Relaxed point defects in AlSiNC (Pmc21)

Each is one defect in a periodic cell, named by the atoms that it adds and removes. Nearby atoms may have rearranged, and its site needn't be the most stable one. Unless it was free, the lattice is the bulk crystal's, which may come from another functional.

C in place of one N atom (Al48C49N47Si48, charge -1), relaxed in r2SCAN:
192
Lattice="-9.26 0 -10.0605 -9.26 0 10.0605 -9.26 10.7009 0" pbc="T T T"
C -13.889 4.419 -8.22
C -15.431 7.064 -8.226
N -12.376 1.842 -8.103
C -9.26 1.835 -8.089
N -16.955 9.821 -8.103
Si -12.338 3.574 -7.573
Si -13.889 6.219 -7.605
Al -10.802 0.912 -7.484
Al -7.718 0.911 -7.483
Al -18.52 8.919 -7.53
Al -15.428 8.901 -7.525
C -15.433 3.632 -5.712
C -12.345 3.63 -5.708
C -9.26 3.662 -5.687
C -16.976 6.282 -5.705
C -13.889 6.28 -5.706
C -10.805 6.29 -5.705
N -10.829 0.836 -5.562
N -7.691 0.836 -5.562
N -13.899 0.852 -5.59
N -15.427 8.85 -5.588
N -18.52 8.855 -5.588
Al -9.26 1.793 -5.064
Si -16.976 4.481 -5.089
Si -13.885 4.478 -5.089
Si -10.801 4.485 -5.085
Si -18.52 7.124 -5.055
Si -15.43 7.119 -5.054
Si -12.346 7.122 -5.055
Al -15.435 1.795 -5.012
Al -12.349 1.791 -5.009
Al -6.171 1.791 -5.009
Al -20.068 9.778 -4.969
Al -16.972 9.778 -4.969
Al -13.888 9.783 -4.975
C -16.975 4.42 -3.194
C -13.889 4.42 -3.19
C -10.806 4.423 -3.184
C -7.715 4.423 -3.184
C -21.608 7.07 -3.195
C -18.52 7.068 -3.195
C -15.432 7.07 -3.195
C -12.347 7.073 -3.194
C -9.26 7.072 -3.196
N -15.433 1.848 -3.084
N -12.351 1.848 -3.072
N -9.26 1.846 -3.092
N -6.169 1.848 -3.072
N -20.064 9.842 -3.068
N -16.977 9.842 -3.068
N -23.15 9.851 -3.076
N -13.89 9.851 -3.076
Si -20.064 6.221 -2.572
Si -16.976 6.221 -2.572
Si -13.89 6.221 -2.573
Si -10.804 6.222 -2.572
Al -16.976 0.919 -2.465
Al -13.893 0.922 -2.456
Al -10.8 0.921 -2.473
Al -7.721 0.921 -2.473
Al -4.628 0.922 -2.456
Si -18.52 3.582 -2.54
Si -15.434 3.58 -2.538
Si -12.347 3.58 -2.537
Si -9.26 3.574 -2.546
Si -6.174 3.581 -2.537
Al -21.608 8.908 -2.494
Al -18.52 8.904 -2.494
Al -15.432 8.907 -2.494
Al -12.346 8.911 -2.495
C -18.52 3.634 -0.695
C -15.436 3.628 -0.68
C -12.348 3.632 -0.677
C -9.26 3.631 -0.68
C -6.173 3.632 -0.677
C -23.149 6.28 -0.675
C -20.064 6.282 -0.676
C -16.976 6.282 -0.676
C -13.891 6.28 -0.675
C -10.804 6.284 -0.674
C -7.717 6.285 -0.674
N -16.964 0.84 -0.591
N -1.557 0.84 -0.591
N -13.889 0.852 -0.561
N -10.803 0.852 -0.568
N -7.717 0.852 -0.567
N -4.631 0.852 -0.561
N -24.692 8.854 -0.564
N -21.608 8.857 -0.562
N -18.52 8.856 -0.561
N -15.432 8.857 -0.562
N -12.349 8.854 -0.564
N -9.26 8.858 -0.563
Si -13.895 4.477 -0.056
Si -10.804 4.482 -0.06
Si -7.717 4.482 -0.06
Si -4.626 4.477 -0.056
Al -18.52 1.783 0.043
Al -15.445 1.787 0.028
Al -12.348 1.792 0.016
Al -9.26 1.793 0.011
Al -6.172 1.793 0.016
Al -3.075 1.788 0.028
Si -20.057 4.475 -0.048
Si -16.984 4.475 -0.048
Si -21.606 7.122 -0.023
Si -18.52 7.12 -0.023
Si -15.434 7.122 -0.023
Si -12.349 7.123 -0.024
Si -9.26 7.128 -0.023
Al -26.235 9.789 0.064
Al -23.152 9.783 0.057
Al -20.064 9.783 0.051
Al -16.976 9.783 0.051
Al -13.888 9.784 0.058
Al -10.805 9.789 0.064
C -20.071 4.447 1.846
C -16.969 4.447 1.845
C -13.891 4.419 1.84
C -10.803 4.421 1.838
C -7.718 4.421 1.838
C -21.612 7.08 1.835
C -18.52 7.076 1.835
C -15.429 7.08 1.835
C -12.35 7.064 1.834
C -9.26 7.071 1.836
N -9.26 1.848 1.947
N -15.405 1.842 1.957
N -12.338 1.847 1.951
N -6.182 1.847 1.951
N -23.146 9.85 1.956
N -10.825 9.821 1.958
N -20.063 9.853 1.951
N -16.978 9.853 1.951
N -13.895 9.85 1.956
Si -18.52 3.563 2.493
Si -15.443 3.574 2.487
Si -12.348 3.582 2.489
Si -9.26 3.582 2.488
Si -6.173 3.582 2.489
Si -20.068 6.225 2.455
Si -16.973 6.225 2.455
Si -13.892 6.219 2.455
Si -10.803 6.224 2.457
Si -7.717 6.224 2.457
Al -21.607 8.911 2.532
Al -18.52 8.909 2.528
Al -15.433 8.911 2.532
Al -12.353 8.9 2.535
Al -13.884 0.922 2.571
Al -10.801 0.923 2.566
Al -7.719 0.923 2.567
Al -4.636 0.922 2.571
C -12.347 3.632 4.348
C -9.26 3.632 4.347
C -15.436 3.63 4.352
C -16.975 6.29 4.356
C -13.892 6.28 4.355
C -10.804 6.282 4.355
N -13.881 0.852 4.47
N -10.802 0.855 4.464
N -7.719 0.854 4.464
N -12.354 8.85 4.472
N -21.606 8.857 4.466
N -18.52 8.861 4.461
N -15.435 8.857 4.466
Al -12.346 1.796 5.048
Al -9.26 1.796 5.048
Si -16.98 4.485 4.976
Si -13.896 4.478 4.971
Si -10.805 4.481 4.972
Si -18.52 7.126 5.002
Si -15.434 7.122 5.006
Si -12.35 7.12 5.007
Al -20.063 9.783 5.08
Al -16.978 9.783 5.081
Al -13.892 9.784 5.086
C -13.891 4.42 6.871
C -10.806 4.42 6.866
C -15.433 7.073 6.866
N -12.348 1.848 6.977
N -9.26 1.847 6.974
N -20.063 9.847 6.973
N -16.978 9.847 6.973
Si -12.347 3.58 7.523
Si -16.977 6.222 7.489
Si -13.89 6.221 7.488
Al -10.804 0.919 7.595
Al -18.52 8.912 7.564
Al -15.435 8.911 7.565
C -12.345 3.628 9.381
Si -15.432 7.123 10.036

Al in place of one Si atom (Al49C48N48Si47, charge -1), relaxed in r2SCAN:
192
Lattice="-9.26 0 -10.0605 -9.26 0 10.0605 -9.26 10.7009 0" pbc="T T T"
C -13.908 4.416 -8.215
C -15.436 7.066 -8.22
N -9.26 1.737 -8.135
N -12.347 1.843 -8.105
N -16.966 9.827 -8.102
Si -12.347 3.59 -7.572
Si -13.891 6.219 -7.602
Al -10.793 0.907 -7.493
Al -7.727 0.907 -7.493
Al -18.52 8.907 -7.524
Al -15.43 8.901 -7.522
C -15.436 3.629 -5.704
C -12.348 3.629 -5.705
C -16.977 6.278 -5.699
C -13.89 6.279 -5.702
C -10.805 6.28 -5.702
N -13.891 0.849 -5.587
N -10.807 0.842 -5.585
N -7.714 0.842 -5.584
C -9.26 3.624 -5.616
N -18.52 8.852 -5.588
N -15.431 8.851 -5.587
Si -16.977 4.477 -5.079
Si -13.884 4.476 -5.086
Si -10.792 4.47 -5.076
Si -18.52 7.12 -5.051
Si -15.43 7.118 -5.051
Si -12.343 7.116 -5.051
Al -15.432 1.791 -5.009
Al -12.342 1.793 -5.012
Al -9.261 1.795 -5.006
Al -6.179 1.793 -5.012
Al -20.065 9.78 -4.972
Al -16.976 9.78 -4.972
Al -13.889 9.78 -4.971
C -16.978 4.417 -3.183
C -13.889 4.418 -3.187
C -10.813 4.424 -3.17
C -7.708 4.424 -3.17
C -21.608 7.069 -3.193
C -18.52 7.068 -3.193
C -15.433 7.069 -3.193
C -12.348 7.07 -3.189
C -9.26 7.067 -3.19
N -15.433 1.843 -3.078
N -12.345 1.844 -3.072
N -9.26 1.834 -3.058
N -6.176 1.844 -3.072
N -23.15 9.849 -3.073
N -20.064 9.845 -3.071
N -16.977 9.845 -3.071
N -13.891 9.849 -3.073
Si -20.064 6.221 -2.566
Si -16.976 6.221 -2.567
Si -13.89 6.218 -2.569
Si -10.805 6.218 -2.565
Al -16.976 0.917 -2.456
Al -13.889 0.92 -2.456
Al -10.803 0.916 -2.452
Al -7.718 0.916 -2.452
Al -4.632 0.92 -2.456
Si -18.52 3.578 -2.52
Si -15.431 3.578 -2.536
Si -12.346 3.579 -2.531
Si -9.26 3.578 -2.541
Si -6.174 3.58 -2.53
Al -21.607 8.906 -2.493
Al -18.52 8.904 -2.491
Al -15.433 8.905 -2.493
Al -12.347 8.907 -2.493
C -18.52 3.628 -0.663
C -15.427 3.625 -0.684
C -12.345 3.625 -0.671
C -9.26 3.628 -0.674
C -6.176 3.625 -0.671
C -23.151 6.279 -0.671
C -20.066 6.285 -0.677
C -16.975 6.285 -0.677
C -13.889 6.279 -0.671
C -10.803 6.282 -0.666
C -7.717 6.282 -0.667
N -16.97 0.843 -0.568
N -10.805 0.848 -0.553
N -7.715 0.848 -0.553
N -1.55 0.843 -0.568
N -13.889 0.85 -0.558
N -4.631 0.85 -0.558
N -24.691 8.852 -0.56
N -21.608 8.858 -0.561
N -18.52 8.855 -0.558
N -15.432 8.858 -0.561
N -12.349 8.852 -0.56
N -9.26 8.854 -0.557
Si -13.888 4.474 -0.05
Si -10.802 4.477 -0.052
Si -7.718 4.477 -0.053
Si -4.632 4.474 -0.05
Al -18.52 1.775 0.039
Al -15.437 1.792 0.025
Al -12.348 1.79 0.026
Al -9.26 1.791 0.022
Al -6.172 1.79 0.026
Al -3.083 1.793 0.025
Si -20.076 4.481 -0.039
Si -16.965 4.481 -0.039
Si -21.607 7.123 -0.017
Si -18.52 7.116 -0.018
Si -15.433 7.123 -0.017
Si -12.347 7.119 -0.018
Si -9.26 7.121 -0.017
Al -26.234 9.78 0.063
Al -23.151 9.781 0.061
Al -20.064 9.777 0.062
Al -16.976 9.777 0.062
Al -13.889 9.782 0.061
Al -10.806 9.779 0.063
C -13.873 4.416 1.846
C -10.798 4.417 1.847
C -7.722 4.417 1.846
C -20.141 4.46 1.818
C -16.9 4.46 1.817
C -21.619 7.089 1.84
C -18.52 7.066 1.838
C -15.422 7.089 1.84
C -12.345 7.066 1.84
C -9.26 7.067 1.842
N -15.433 1.843 1.956
N -12.344 1.844 1.961
N -9.26 1.844 1.959
N -6.176 1.844 1.961
N -20.063 9.848 1.96
N -16.977 9.848 1.96
N -10.814 9.827 1.958
N -23.153 9.854 1.959
N -13.888 9.854 1.959
Al -18.52 3.565 2.484
Si -15.433 3.59 2.489
Si -12.342 3.581 2.496
Si -9.26 3.579 2.497
Si -6.178 3.581 2.496
Si -20.076 6.21 2.453
Si -16.965 6.21 2.453
Si -13.89 6.219 2.458
Si -10.803 6.219 2.463
Si -7.718 6.219 2.463
Al -21.611 8.912 2.538
Al -18.52 8.898 2.536
Al -15.429 8.913 2.539
Al -12.35 8.901 2.538
Al -13.897 0.924 2.575
Al -10.803 0.917 2.574
Al -7.717 0.917 2.575
Al -4.623 0.924 2.575
C -15.433 3.629 4.356
C -12.344 3.629 4.356
C -9.26 3.628 4.356
C -16.975 6.28 4.359
C -13.891 6.279 4.358
C -10.804 6.278 4.361
N -13.889 0.849 4.474
N -10.802 0.85 4.473
N -7.718 0.85 4.473
N -21.607 8.855 4.473
N -18.52 8.854 4.471
N -15.433 8.855 4.473
N -12.349 8.851 4.473
Si -16.989 4.47 4.984
Si -13.896 4.476 4.974
Si -10.803 4.477 4.982
Si -18.52 7.113 5.006
Si -15.437 7.116 5.009
Si -12.35 7.118 5.01
Al -12.348 1.791 5.052
Al -9.26 1.792 5.057
Al -20.062 9.777 5.088
Al -16.978 9.777 5.088
Al -13.89 9.78 5.089
C -13.892 4.418 6.873
C -10.803 4.417 6.878
C -15.432 7.07 6.871
N -12.348 1.843 6.982
N -9.26 1.843 6.988
N -20.063 9.846 6.985
N -16.977 9.846 6.985
Si -12.35 3.578 7.525
Si -16.975 6.218 7.495
Si -13.89 6.218 7.492
Al -10.805 0.917 7.604
Al -18.52 8.905 7.568
Al -15.433 8.907 7.567
C -12.354 3.625 9.377
Si -15.433 7.119 10.043
